Relaxed point defects in Ag2CdSiTeSe3 (Cm)

Each is one defect in a periodic cell, named by the atoms that it adds and removes. Nearby atoms may have rearranged, and its site needn't be the most stable one. Unless it was free, the lattice is the bulk crystal's, which may come from another functional.

Ag in place of one Se atom (Ag13Cd6Se17Si6Te6, charge -3), relaxed in r2SCAN+rVV10:
48
Lattice="8.3135 -4.1387 -6.0888 4.3665 -8.2774 6.0589 -4.3665 -8.2774 -6.0589" pbc="T T T"
Te 3.703 -12.365 -7.67
Se 4.026 -7.964 -7.724
Ag 4.075 -14.643 -6.056
Ag -0.148 -10.447 -6.069
Ag 4.063 -10.056 -6.14
Ag 3.783 -5.996 -5.957
Ag 8.389 -6.086 -5.86
Ag -0.609 -7.436 -5.653
Se 6.493 -18.867 -4.672
Se 6.204 -14.053 -4.716
Se 6.224 -10.436 -4.731
Se 1.88 -14.613 -4.566
Se 6.062 -5.861 -4.603
Se 1.64 -6.553 -4.485
Se 1.956 -10.262 -4.431
Se -2.175 -10.517 -4.344
Cd 6.425 -16.379 -3.484
Cd -2.325 -7.842 -3.365
Si 5.5 -12.235 -3.255
Cd 6.095 -8.24 -3.3
Cd 1.846 -3.994 -3.294
Si 10.183 -16.224 -3.157
Si 6.112 -4.035 -3.19
Si 1.79 -8.374 -3.107
Si 10.276 -8.257 -3.142
Cd 9.949 -12.035 -2.977
Cd 1.938 -12.474 -2.773
Te 3.964 -16.779 -2.071
Se 8.383 -8.236 -1.857
Se 4.207 -4.136 -1.902
Se -0.052 -8.491 -1.78
Te 3.821 -8.35 -1.592
Te -0.388 -3.933 -1.593
Te 7.589 -12.16 -1.542
Te -0.564 -12.824 -1.446
Se 3.585 -13.032 -0.852
Ag -0.107 -6.357 -0.347
Ag 0.082 -10.562 -0.063
Ag 3.947 -10.647 -0.01
Ag 4.119 -6.062 -0.031
Ag 0.949 -15.779 0.147
Ag 8.684 -10.094 0.072
Se 6.233 -10.023 1.237
Ag 2.197 -13.717 1.279
Se 1.918 -5.857 1.444
Se 1.943 -10.098 1.732
Si 6.142 -8.272 2.723
Se 4.316 -8.379 4.052

Ag in place of one Te atom (Ag13Cd6Se18Si6Te5, charge +1), relaxed in r2SCAN+rVV10:
48
Lattice="8.3135 -4.1387 -6.0888 4.3665 -8.2774 6.0589 -4.3665 -8.2774 -6.0589" pbc="T T T"
Cd 5.981 -12.422 -9.241
Se 4.019 -8.534 -7.926
Ag 3.58 -12.399 -7.643
Ag 3.931 -6.558 -6.236
Ag 8.225 -18.862 -6.061
Ag -0.256 -10.489 -6.103
Ag 8.168 -5.997 -6.084
Ag 4.124 -14.697 -5.953
Ag 4.117 -10.116 -5.91
Se 6.054 -18.869 -4.609
Se 1.878 -14.694 -4.604
Se 6.194 -14.226 -4.553
Se -2.391 -10.549 -4.55
Se 1.856 -10.133 -4.587
Se -2.333 -6.022 -4.559
Se 6.006 -5.962 -4.606
Se 6.203 -10.578 -4.526
Se 1.931 -6.444 -4.516
Cd 6.032 -16.583 -3.205
Si 10.276 -16.632 -3.171
Si 1.806 -8.299 -3.178
Cd 6.004 -8.222 -3.162
Si 10.244 -8.227 -3.175
Si 6.101 -4.138 -3.208
Cd 1.821 -12.421 -3.135
Si 6.027 -12.411 -3.143
Cd 10.309 -12.409 -3.143
Cd 1.914 -4.118 -3.114
Se 4.174 -12.397 -1.828
Se -0.033 -8.327 -1.805
Se 8.367 -8.072 -1.848
Se 4.282 -4.127 -1.807
Te 3.757 -16.505 -1.585
Te 7.983 -12.439 -1.551
Te -0.445 -4.138 -1.559
Te -0.494 -12.437 -1.543
Te 3.721 -8.313 -1.534
Ag 8.344 -10.066 -0.167
Ag 0.001 -6.389 -0.054
Ag 4.236 -14.277 0
Ag 0.039 -10.221 -0.002
Ag 4.117 -6.023 -0.025
Ag 4.188 -10.553 0.052
Se 6.304 -10.102 1.503
Se 2.04 -10.635 1.587
Se 2.003 -5.935 1.561
Si 6.187 -8.255 2.859
Se 4.351 -8.269 4.207

Ag in place of one Te atom (Ag13Cd6Se18Si6Te5, charge -1), loosely relaxed in r2SCAN+rVV10:
48
Lattice="8.3135 -4.1387 -6.0888 4.3665 -8.2774 6.0589 -4.3665 -8.2774 -6.0589" pbc="T T T"
Cd 6.041 -12.427 -8.999
Ag 3.464 -12.157 -8.063
Se 3.959 -8.783 -7.787
Ag 5.107 -13.826 -6.724
Ag 5.358 -11.013 -6.622
Ag 3.859 -6.686 -6.279
Ag 8.233 -10.547 -6.178
Ag 8.121 -18.827 -5.973
Ag 7.935 -14.416 -5.991
Ag 0.037 -10.682 -5.969
Ag 8.233 -5.982 -5.927
Se 5.794 -18.835 -4.74
Se 5.888 -5.93 -4.717
Se 2.042 -14.731 -4.609
Se -2.249 -10.542 -4.553
Se 2.215 -10.126 -4.647
Se 1.861 -6.481 -4.527
Se -2.366 -6.048 -4.545
Se 5.922 -14.296 -4.287
Se 6.257 -10.504 -4.273
Si 10.092 -16.676 -3.156
Cd 1.904 -12.407 -3.231
Si 1.953 -8.356 -3.2
Si 10.23 -8.196 -3.167
Si 5.847 -4.095 -3.243
Cd 5.962 -16.767 -3.057
Cd 10.231 -12.403 -3.083
Cd 6.123 -8.017 -3.087
Cd 1.689 -4.147 -3.141
Si 6.018 -12.396 -3.011
Se 3.992 -4.144 -1.863
Se 0.175 -8.412 -1.785
Se 4.151 -12.357 -1.694
Se 8.46 -7.841 -1.73
Te -0.427 -12.458 -1.606
Te 3.626 -16.665 -1.498
Te 3.841 -8.207 -1.513
Te -0.618 -4.095 -1.53
Te 7.959 -12.458 -1.409
Ag 8.115 -9.939 -0.252
Ag 4.161 -14.389 -0.063
Ag 3.938 -10.432 0.124
Ag 4.205 -5.91 0.124
Se 6.129 -10.085 1.519
Se 1.778 -10.644 1.626
Se 1.948 -5.927 1.58
Si 6.096 -8.224 2.874
Se 4.274 -8.281 4.268

Ag in place of one Te atom (Ag13Cd6Se18Si6Te5, charge -3), loosely relaxed in r2SCAN+rVV10:
48
Lattice="8.3135 -4.1387 -6.0888 4.3665 -8.2774 6.0589 -4.3665 -8.2774 -6.0589" pbc="T T T"
Cd 5.656 -12.442 -8.843
Se 3.969 -8.743 -7.705
Ag 3.202 -12.371 -7.554
Ag 5.085 -13.836 -6.382
Ag 5.136 -10.98 -6.397
Ag 8.051 -14.489 -6.228
Ag 8.179 -10.534 -6.174
Ag 3.837 -6.668 -6.133
Ag 8.033 -18.558 -6.037
Ag 8.153 -5.942 -5.875
Ag -0.09 -10.722 -5.842
Cd 3.042 -12.398 -4.763
Se 2.082 -9.809 -4.742
Se 5.828 -18.862 -4.591
Se 1.986 -14.958 -4.648
Se 1.701 -6.316 -4.554
Se -2.368 -10.561 -4.473
Se -2.461 -6.034 -4.489
Se 5.861 -5.968 -4.55
Se 6.324 -14.359 -4.157
Se 6.366 -10.511 -4.152
Si 1.794 -8.181 -3.206
Si 10.07 -16.648 -3.14
Cd 10.222 -12.42 -3.09
Si 10.249 -8.218 -3.076
Cd 1.589 -4.134 -3.074
Si 5.847 -4.122 -3.081
Cd 5.927 -16.793 -2.908
Si 6.118 -12.431 -2.916
Cd 6.108 -8.057 -2.886
Se 4.057 -12.434 -1.991
Te -0.218 -12.454 -1.892
Se -0.021 -8.304 -1.849
Se 3.89 -4.125 -1.812
Se 8.488 -7.851 -1.594
Te 3.538 -16.698 -1.453
Te 3.687 -8.168 -1.487
Te -0.692 -4.054 -1.458
Te 8.035 -12.428 -1.286
Ag 3.973 -14.287 -0.132
Ag 3.905 -10.589 -0.108
Ag 8.11 -9.923 -0.055
Ag 4.19 -5.864 0.191
Se 5.981 -10.201 1.531
Se 1.821 -10.633 1.608
Se 1.891 -5.941 1.61
Si 6.009 -8.343 2.894
Se 4.218 -8.259 4.339

Ag in place of one Te atom (Ag13Cd6Se18Si6Te5, charge -2, atomic moments summing to 0.5 μB), loosely relaxed in r2SCAN+rVV10:
48
Lattice="8.3135 -4.1387 -6.0888 4.3665 -8.2774 6.0589 -4.3665 -8.2774 -6.0589" pbc="T T T"
Cd 5.715 -12.428 -8.822
Se 3.991 -8.748 -7.677
Ag 3.205 -12.347 -7.57
Ag 5.058 -13.852 -6.383
Ag 5.128 -10.996 -6.361
Ag 8.016 -14.544 -6.163
Ag 8.115 -10.561 -6.163
Ag 8.048 -18.549 -6.055
Ag 3.839 -6.665 -6.131
Ag 8.148 -5.927 -5.956
Ag -0.186 -10.685 -5.883
Se 1.978 -14.92 -4.768
Se 2.044 -9.894 -4.785
Se 5.849 -18.858 -4.61
Cd 3.103 -12.417 -4.556
Se 1.704 -6.383 -4.553
Se 5.881 -5.953 -4.572
Se -2.418 -10.499 -4.44
Se -2.485 -6.075 -4.448
Se 6.28 -14.353 -4.152
Se 6.336 -10.497 -4.127
Si 1.784 -8.257 -3.215
Si 10.082 -16.658 -3.118
Cd 10.254 -12.403 -3.11
Si 10.237 -8.194 -3.07
Cd 1.608 -4.133 -3.116
Si 5.84 -4.115 -3.109
Cd 5.982 -16.813 -2.914
Si 6.156 -12.426 -2.898
Cd 6.101 -8.007 -2.879
Te -0.225 -12.437 -1.898
Se 4.113 -12.439 -1.914
Se -0.012 -8.361 -1.813
Se 3.9 -4.13 -1.826
Se 8.48 -7.847 -1.588
Te 3.568 -16.667 -1.511
Te 3.67 -8.173 -1.502
Te -0.657 -4.076 -1.467
Te 8.074 -12.437 -1.292
Ag 3.954 -14.332 -0.082
Ag 3.887 -10.548 -0.083
Ag 8.137 -9.933 -0.077
Ag 4.101 -5.86 0.196
Se 6.005 -10.161 1.496
Se 1.815 -10.651 1.625
Se 1.84 -5.906 1.608
Si 6.049 -8.29 2.843
Se 4.26 -8.214 4.284

Ag in place of one Te atom (Ag13Cd6Se18Si6Te5, charge -4, atomic moments summing to 0.5 μB), loosely relaxed in r2SCAN+rVV10:
48
Lattice="8.3135 -4.1387 -6.0888 4.3665 -8.2774 6.0589 -4.3665 -8.2774 -6.0589" pbc="T T T"
Cd 5.673 -12.427 -8.821
Se 3.979 -8.769 -7.71
Ag 3.156 -12.365 -7.574
Ag 5.076 -13.802 -6.36
Ag 5.091 -10.987 -6.332
Ag 7.979 -14.606 -6.206
Ag 3.764 -6.642 -6.234
Ag 7.984 -18.388 -6.092
Ag 8.075 -10.534 -6.088
Ag 0.045 -10.843 -5.783
Ag 8.148 -5.97 -5.836
Se 5.804 -18.907 -4.679
Cd 3.084 -12.413 -4.71
Se 2.138 -9.798 -4.657
Se 2.01 -14.984 -4.616
Se 5.825 -5.947 -4.603
Se -2.328 -10.553 -4.492
Se 1.701 -6.326 -4.522
Se -2.488 -6.032 -4.513
Se 6.276 -14.582 -4.178
Se 6.297 -10.273 -4.121
Si 5.855 -4.128 -3.162
Si 10.073 -16.656 -3.141
Si 6.106 -12.425 -3.123
Si 1.821 -8.166 -3.126
Si 10.293 -8.206 -3.09
Cd 1.618 -4.129 -3.054
Cd 5.912 -16.901 -2.989
Cd 10.251 -12.423 -3.021
Cd 6.181 -7.931 -2.897
Se 4.076 -12.461 -1.997
Te -0.132 -12.424 -2.016
Se -0.002 -8.309 -1.772
Se 3.929 -4.133 -1.816
Se 8.587 -7.843 -1.566
Te -0.684 -4.061 -1.471
Te 3.558 -16.798 -1.415
Te 7.975 -12.413 -1.376
Te 3.728 -8.079 -1.433
Ag 3.974 -14.335 -0.162
Ag 3.817 -10.569 -0.185
Ag 8.015 -9.927 -0.092
Ag 4.218 -5.771 0.311
Se 5.924 -10.201 1.536
Se 1.807 -10.626 1.628
Se 1.883 -5.951 1.639
Si 6.033 -8.363 2.928
Se 4.25 -8.243 4.379

Cd in place of one Se atom (Ag12Cd7Se17Si6Te6, charge +2), loosely relaxed in r2SCAN+rVV10:
48
Lattice="8.3135 -4.1387 -6.0888 4.3665 -8.2774 6.0589 -4.3665 -8.2774 -6.0589" pbc="T T T"
Cd 5.346 -12.176 -9.583
Se 4.059 -8.228 -7.977
Te 3.527 -12.523 -7.586
Ag 4.163 -10.186 -6.343
Ag 3.966 -14.838 -6.09
Ag 4.205 -6.423 -6.084
Ag -0.104 -10.617 -6.01
Ag 8.238 -14.641 -5.626
Ag 8.192 -10.108 -5.541
Se 2.078 -10.157 -4.692
Se 6.217 -18.866 -4.57
Se 1.838 -14.764 -4.562
Se 1.992 -6.507 -4.62
Se 6.237 -6.009 -4.559
Se 5.98 -14.214 -4.541
Se 5.954 -10.561 -4.477
Se -2.273 -10.517 -4.453
Cd 1.971 -12.445 -3.271
Si 1.761 -8.339 -3.284
Cd 1.847 -4.179 -3.277
Cd 6.006 -16.557 -3.155
Si 10.306 -16.518 -3.174
Si 6.007 -4.158 -3.219
Si 5.996 -12.407 -3.118
Cd 10.246 -12.367 -3.095
Si 10.211 -8.267 -3.126
Cd 5.927 -8.236 -3.071
Cd -0.356 -9.489 -2.444
Se 4.149 -4.091 -1.929
Se 4.162 -12.439 -1.777
Se 8.372 -8.399 -1.838
Te 3.705 -16.659 -1.555
Te -0.387 -12.306 -1.58
Te -0.38 -4.308 -1.586
Te 7.945 -12.43 -1.523
Te 3.567 -8.227 -1.529
Ag 4.384 -14.43 -0.153
Ag 4.239 -10.466 -0.12
Ag 4.234 -5.934 -0.128
Ag 0.028 -1.984 -0.139
Ag 0.1 -14.65 0.05
Ag 8.44 -10.212 0.096
Se 2.229 -14.143 1.433
Se 6.222 -10.099 1.494
Se 2.201 -10.525 1.586
Se 2.181 -5.916 1.572
Si 6.123 -8.296 2.906
Se 4.294 -8.222 4.29

Cd in place of one Se atom (Ag12Cd7Se17Si6Te6, charge -2), relaxed in r2SCAN+rVV10:
48
Lattice="8.3135 -4.1387 -6.0888 4.3665 -8.2774 6.0589 -4.3665 -8.2774 -6.0589" pbc="T T T"
Si 5.926 -8.618 -9.258
Si 6.001 -16.243 -9.235
Cd 5.684 -12.412 -8.879
Se 4.07 -8.358 -7.934
Te 3.243 -12.51 -7.514
Ag 4.197 -10.265 -6.181
Ag 4.178 -6.403 -6.191
Ag 4.07 -14.767 -6.009
Ag -0.23 -10.544 -5.884
Ag 8.604 -13.824 -5.501
Ag 8.576 -11.038 -5.49
Se 1.998 -6.461 -4.69
Se 6.218 -5.925 -4.664
Se 6.203 -18.85 -4.624
Se -2.536 -10.358 -4.59
Se 2.02 -10.084 -4.644
Se -2.589 -6.225 -4.618
Se 1.859 -14.685 -4.507
Se 6.126 -14.275 -4.477
Se 6.112 -10.593 -4.454
Cd 1.667 -4.194 -3.251
Si 5.892 -4.125 -3.254
Si 1.795 -8.253 -3.185
Cd 6.215 -8.177 -3.176
Cd 6.014 -16.618 -3.13
Si 5.971 -12.436 -3.093
Cd 1.846 -12.315 -3.148
Se 4.001 -3.965 -1.98
Se 8.535 -8.281 -1.836
Se 4.147 -12.527 -1.735
Cd -0.265 -8.282 -1.668
Te 3.9 -8.151 -1.666
Te 3.666 -16.609 -1.57
Te 8.011 -12.394 -1.603
Te -0.459 -4.76 -1.459
Te -0.375 -11.825 -1.446
Ag -0.113 -14.366 -0.468
Ag -0.043 -2.242 -0.456
Ag 4.14 -10.411 -0.201
Ag 4.256 -5.845 -0.173
Ag 8.407 -10.17 0.051
Ag 4.084 -14.454 0.162
Se 6.177 -10.077 1.476
Se 2.341 -5.662 1.65
Se 2.337 -10.889 1.698
Cd 1.834 -8.266 2.544
Si 6.068 -8.269 2.889
Se 4.166 -8.303 4.172

Cd in place of one Se atom (Ag12Cd7Se17Si6Te6, charge -4), loosely relaxed in r2SCAN+rVV10:
48
Lattice="8.3135 -4.1387 -6.0888 4.3665 -8.2774 6.0589 -4.3665 -8.2774 -6.0589" pbc="T T T"
Se 4.044 -8.169 -7.851
Te 3.74 -12.362 -7.785
Ag 3.847 -6.184 -6.16
Ag 8.049 -5.968 -6.214
Ag 4.082 -14.605 -6.112
Ag 4.026 -10.195 -6.06
Ag -0.189 -10.392 -5.93
Ag 8.395 -19.701 -5.752
Ag -0.419 -7.223 -5.55
Se 6.302 -10.4 -4.805
Se 6.206 -14 -4.74
Se -2.508 -10.482 -4.744
Se 6.115 -18.881 -4.551
Se 5.963 -5.909 -4.567
Se 1.963 -14.597 -4.493
Se 1.948 -10.349 -4.362
Se 1.862 -6.57 -4.403
Cd -2.352 -7.963 -3.716
Cd 6.342 -16.306 -3.483
Si 10.229 -16.25 -3.255
Si 5.537 -12.15 -3.311
Cd 6.173 -8.274 -3.253
Cd 1.895 -4.011 -3.172
Si -2.163 -12.153 -3.139
Si 1.829 -8.431 -3.071
Si 6.008 -4.107 -3.123
Cd 9.987 -11.891 -3.003
Cd 1.997 -12.534 -2.582
Te 3.98 -16.752 -1.932
Se -0.102 -8.512 -1.888
Se 8.47 -8.141 -1.94
Se 4.206 -4.188 -1.723
Te 7.634 -12.246 -1.602
Te 3.868 -8.467 -1.563
Te -0.439 -4.104 -1.626
Te -0.232 -12.891 -0.894
Se 3.898 -13.035 -0.823
Ag 0.143 -6.515 -0.266
Ag 8.547 -10.046 -0.168
Ag 0.183 -10.356 -0.023
Ag 4.187 -6.222 0.031
Ag 3.98 -10.665 0.14
Cd 1.911 -13.709 0.914
Se 6.285 -10.044 1.345
Se 2.012 -5.773 1.442
Se 2.01 -10.048 1.815
Si 6.208 -8.257 2.788
Se 4.303 -8.288 3.98

Cd in place of one Se atom (Ag12Cd7Se17Si6Te6, charge +1, atomic moments summing to 0.5 μB), relaxed in r2SCAN+rVV10:
48
Lattice="8.3135 -4.1387 -6.0888 4.3665 -8.2774 6.0589 -4.3665 -8.2774 -6.0589" pbc="T T T"
Cd 5.61 -12.412 -9.343
Se 4.058 -8.282 -7.968
Te 3.502 -12.503 -7.581
Ag 4.141 -10.191 -6.247
Ag 4.237 -6.378 -6.196
Ag 3.931 -14.816 -6.113
Ag -0.128 -10.63 -6.056
Ag 8.207 -10.558 -5.783
Ag 8.193 -14.386 -5.673
Se 2.008 -10.156 -4.682
Se 2.038 -6.47 -4.717
Se 6.239 -18.896 -4.604
Se -2.306 -10.569 -4.552
Se -2.28 -6.026 -4.591
Se 6.23 -6.018 -4.6
Se 1.834 -14.747 -4.525
Se 5.932 -14.278 -4.486
Se 5.994 -10.601 -4.473
Si 1.829 -8.296 -3.35
Cd 1.854 -4.197 -3.289
Si 10.282 -16.633 -3.205
Cd 1.89 -12.407 -3.202
Cd 10.256 -12.408 -3.166
Si 10.265 -8.239 -3.169
Si 6.019 -4.176 -3.245
Cd 6.003 -16.641 -3.14
Si 5.953 -12.445 -3.109
Cd 6.073 -8.25 -3.107
Se 4.158 -4.122 -1.944
Se 4.134 -12.453 -1.756
Se 8.439 -8.401 -1.836
Cd -0.178 -8.396 -1.68
Te 3.689 -16.647 -1.557
Te 7.95 -12.395 -1.573
Te -0.407 -12.185 -1.57
Te 3.692 -8.213 -1.615
Te -0.397 -4.416 -1.604
Ag 0.038 -14.531 -0.168
Ag 0.027 -2.09 -0.176
Ag 4.196 -10.438 -0.134
Ag 4.217 -5.953 -0.091
Ag 4.264 -14.417 -0.05
Ag 8.433 -10.212 0.121
Se 6.201 -10.108 1.486
Se 2.129 -5.934 1.538
Se 2.151 -10.623 1.554
Si 6.105 -8.306 2.905
Se 4.272 -8.308 4.282

Cd in place of one Se atom (Ag12Cd7Se17Si6Te6, charge -1, atomic moments summing to 0.5 μB), loosely relaxed in r2SCAN+rVV10:
48
Lattice="8.3135 -4.1387 -6.0888 4.3665 -8.2774 6.0589 -4.3665 -8.2774 -6.0589" pbc="T T T"
Si 5.944 -8.496 -9.228
Cd 5.71 -12.415 -9.096
Se 4.071 -8.314 -7.934
Te 3.398 -12.518 -7.546
Ag 4.224 -10.241 -6.223
Ag 4.247 -6.366 -6.207
Ag 4.023 -14.807 -5.998
Ag -0.18 -10.576 -5.961
Ag 8.458 -13.807 -5.493
Ag 8.465 -11.041 -5.463
Se 2.033 -6.431 -4.752
Se 2.035 -10.122 -4.7
Se 6.228 -18.851 -4.609
Se -2.42 -10.46 -4.563
Se -2.448 -6.122 -4.597
Se 6.245 -5.958 -4.627
Se 1.837 -14.689 -4.492
Se 6.056 -14.278 -4.448
Se 6.063 -10.562 -4.429
Cd 10.12 -12.398 -3.468
Si 1.762 -8.256 -3.343
Cd 1.734 -4.212 -3.237
Si 5.977 -4.133 -3.247
Cd 5.999 -16.624 -3.105
Si 5.93 -12.422 -3.091
Cd 1.796 -12.315 -3.146
Cd 6.102 -8.181 -3.109
Si 10.328 -8.076 -3.126
Se 4.092 -4.026 -1.971
Se 8.469 -8.323 -1.823
Se 4.104 -12.473 -1.747
Cd -0.172 -8.258 -1.694
Te 3.736 -8.163 -1.656
Te 3.645 -16.618 -1.554
Te 7.968 -12.378 -1.586
Te -0.427 -4.656 -1.477
Te -0.417 -11.918 -1.435
Ag -0.051 -14.44 -0.354
Ag -0.014 -2.161 -0.35
Ag 4.192 -10.401 -0.182
Ag 4.272 -5.894 -0.162
Ag 4.152 -14.415 0.063
Ag 8.411 -10.174 0.096
Se 6.18 -10.096 1.504
Se 2.258 -10.788 1.625
Se 2.275 -5.736 1.604
Si 6.052 -8.275 2.903
Se 4.163 -8.299 4.201

Cd in place of one Se atom (Ag12Cd7Se17Si6Te6, charge -3, atomic moments summing to 0.5 μB), loosely relaxed in r2SCAN+rVV10:
48
Lattice="8.3135 -4.1387 -6.0888 4.3665 -8.2774 6.0589 -4.3665 -8.2774 -6.0589" pbc="T T T"
Te 3.752 -12.352 -7.755
Se 4.057 -8.106 -7.787
Ag 4.104 -14.584 -6.089
Ag 4.105 -10.156 -6.077
Ag 3.861 -6.14 -6.052
Ag -0.105 -10.463 -5.989
Ag 8.294 -6.027 -6.014
Ag 8.494 -19.667 -5.831
Ag -0.52 -7.243 -5.567
Se 6.328 -10.424 -4.76
Se 6.237 -14.04 -4.731
Se 6.23 -18.841 -4.562
Se 6.055 -5.88 -4.588
Se 1.954 -14.613 -4.511
Se -2.269 -10.53 -4.493
Se 1.999 -10.286 -4.404
Se 1.777 -6.538 -4.442
Cd -2.39 -7.89 -3.639
Cd 6.34 -16.302 -3.401
Si 5.562 -12.195 -3.296
Cd 6.112 -8.259 -3.294
Si 10.212 -16.211 -3.21
Cd 1.879 -4.008 -3.216
Si 1.82 -8.389 -3.089
Si 10.324 -8.206 -3.147
Si 6.054 -4.079 -3.14
Cd 10.01 -11.989 -2.937
Cd 1.95 -12.48 -2.708
Te 3.95 -16.774 -1.925
Se -0.082 -8.497 -1.869
Se 8.404 -8.188 -1.88
Se 4.212 -4.184 -1.792
Te 7.63 -12.247 -1.559
Te 3.853 -8.409 -1.573
Te -0.417 -4.039 -1.608
Te -0.498 -12.835 -1.294
Se 3.749 -13.001 -0.879
Ag 0.081 -6.456 -0.306
Ag 0.144 -10.478 -0.097
Ag 8.579 -10.099 -0.073
Ag 4.201 -6.161 0.011
Ag 3.984 -10.642 0.1
Cd 1.888 -13.629 0.927
Se 6.268 -10.038 1.318
Se 1.998 -5.856 1.467
Se 1.959 -10.063 1.746
Si 6.194 -8.267 2.779
Se 4.319 -8.415 4.026

Cd in place of one Te atom (Ag12Cd7Se18Si6Te5, charge +2), relaxed in r2SCAN+rVV10:
48
Lattice="8.3135 -4.1387 -6.0888 4.3665 -8.2774 6.0589 -4.3665 -8.2774 -6.0589" pbc="T T T"
Se 4.003 -8.602 -7.934
Cd 3.604 -12.389 -7.72
Ag 3.855 -6.61 -6.287
Ag 8.181 -18.874 -6.066
Ag -0.256 -10.447 -6.076
Ag 8.124 -5.965 -6.119
Ag 4.126 -14.666 -5.919
Ag 4.121 -10.132 -5.87
Se 6 -18.834 -4.623
Se 1.882 -14.685 -4.596
Se -2.435 -10.567 -4.588
Se 1.866 -10.139 -4.569
Se -2.362 -6.013 -4.59
Se 5.958 -5.984 -4.633
Se 6.219 -14.215 -4.55
Se 6.226 -10.583 -4.514
Se 1.949 -6.441 -4.493
Cd -1.972 -8.297 -3.349
Si 5.828 -4.133 -3.343
Si 10.272 -16.644 -3.16
Cd 6.013 -16.526 -3.177
Si 1.879 -8.303 -3.156
Si 10.266 -8.221 -3.165
Cd 1.843 -12.426 -3.112
Si 6.04 -12.411 -3.124
Cd 10.295 -12.407 -3.142
Cd 6.03 -8.257 -3.144
Cd 1.827 -4.11 -3.115
Se 4.189 -12.409 -1.813
Se 8.383 -8.008 -1.849
Se 4.203 -4.118 -1.782
Se 0.073 -8.34 -1.748
Te 3.743 -16.487 -1.567
Te -0.48 -12.433 -1.537
Te 7.995 -12.441 -1.529
Te 3.781 -8.329 -1.509
Te -0.48 -4.153 -1.519
Ag 8.272 -10.019 -0.224
Ag 4.251 -14.27 0.032
Ag 0.068 -10.261 0.03
Ag 0.017 -6.39 -0.027
Ag 4.117 -6.044 -0.004
Ag 4.198 -10.587 0.073
Se 6.312 -10.106 1.514
Se 2.06 -10.646 1.615
Se 2.011 -5.926 1.576
Si 6.188 -8.251 2.861
Se 4.342 -8.255 4.19

Cd in place of one Te atom (Ag12Cd7Se18Si6Te5, charge -2), loosely relaxed in r2SCAN+rVV10:
48
Lattice="8.3135 -4.1387 -6.0888 4.3665 -8.2774 6.0589 -4.3665 -8.2774 -6.0589" pbc="T T T"
Cd 5.667 -12.392 -8.921
Se 4.002 -8.672 -7.783
Ag 4.923 -13.782 -6.684
Cd 2.515 -12.454 -6.689
Ag 4.851 -11.026 -6.65
Ag 8.034 -14.294 -6.188
Ag 4.027 -6.579 -6.206
Ag 8.211 -18.748 -6.112
Ag 8.224 -10.536 -6.116
Ag 0.075 -10.899 -5.933
Ag 8.34 -6.01 -5.946
Se 6.014 -18.882 -4.644
Se 2.089 -14.887 -4.59
Se 2.206 -9.902 -4.631
Se 1.865 -6.39 -4.633
Se 6.055 -5.991 -4.614
Se -2.193 -10.517 -4.512
Se -2.366 -6.047 -4.526
Se 6.102 -14.314 -4.35
Se 6.187 -10.554 -4.373
Cd 2.001 -12.378 -3.569
Cd 1.539 -4.149 -3.273
Si 10.133 -16.645 -3.186
Cd 10.309 -12.415 -3.176
Si 1.908 -8.163 -3.175
Si 10.319 -8.201 -3.177
Cd 5.996 -16.733 -3.054
Si 6.067 -12.423 -3.054
Si 5.943 -4.151 -3.129
Cd 6.165 -8.16 -3.039
Se 3.867 -4.12 -2.035
Se 0.044 -8.232 -1.89
Se 4.151 -12.417 -1.807
Te -0.268 -12.413 -1.723
Se 8.555 -7.917 -1.708
Te 3.67 -16.803 -1.476
Te 8.051 -12.421 -1.481
Te 3.817 -8.073 -1.48
Te -0.627 -4.088 -1.52
Ag 4.095 -14.441 -0.134
Ag 3.935 -10.432 -0.066
Ag 8.309 -9.999 -0.124
Ag 4.344 -5.687 0.101
Se 6.123 -10.16 1.428
Se 2.017 -5.917 1.539
Se 1.821 -10.636 1.555
Si 6.144 -8.386 2.877
Se 4.31 -8.332 4.257

Cd in place of one Te atom (Ag12Cd7Se18Si6Te5, charge -4), loosely relaxed in r2SCAN+rVV10:
48
Lattice="8.3135 -4.1387 -6.0888 4.3665 -8.2774 6.0589 -4.3665 -8.2774 -6.0589" pbc="T T T"
Cd 5.6 -12.385 -8.684
Se 4.072 -8.735 -7.641
Cd 2.555 -12.368 -6.776
Ag 4.935 -13.797 -6.398
Ag 4.938 -11.043 -6.307
Ag 3.894 -6.476 -6.271
Ag 8.225 -18.718 -6.106
Ag 7.985 -14.396 -6.056
Ag 8.042 -10.501 -5.959
Ag 8.319 -6.013 -5.946
Ag 0.06 -10.985 -5.818
Se 5.977 -18.913 -4.705
Se 5.995 -5.887 -4.671
Se 2.104 -14.95 -4.598
Se 1.741 -6.401 -4.634
Se 2.14 -9.814 -4.539
Se -2.242 -10.467 -4.415
Se -2.395 -6.117 -4.419
Se 6.12 -14.809 -4.258
Se 6.16 -10.03 -4.197
Cd 2 -12.386 -3.655
Si 5.947 -12.438 -3.592
Cd 1.534 -4.118 -3.369
Cd 10.251 -12.435 -3.155
Si 5.896 -4.11 -3.18
Si 10.131 -16.665 -3.124
Si 10.296 -8.183 -3.109
Si 1.852 -8.099 -3.071
Cd 6.046 -17 -2.917
Cd 6.162 -7.815 -2.907
Se 3.835 -4.113 -2.088
Se 4.124 -12.471 -1.96
Te -0.218 -12.412 -1.76
Te 7.892 -12.453 -1.691
Se 0.012 -8.238 -1.723
Se 8.593 -7.874 -1.59
Te -0.559 -4.095 -1.539
Te 3.626 -16.894 -1.417
Te 3.755 -7.952 -1.36
Ag 3.941 -10.49 -0.293
Ag 8.251 -10.129 -0.263
Ag 3.958 -14.415 -0.238
Ag 4.359 -5.571 0.192
Se 6.08 -10.146 1.353
Se 1.899 -10.695 1.565
Se 1.997 -5.874 1.575
Si 6.161 -8.425 2.871
Se 4.311 -8.319 4.235
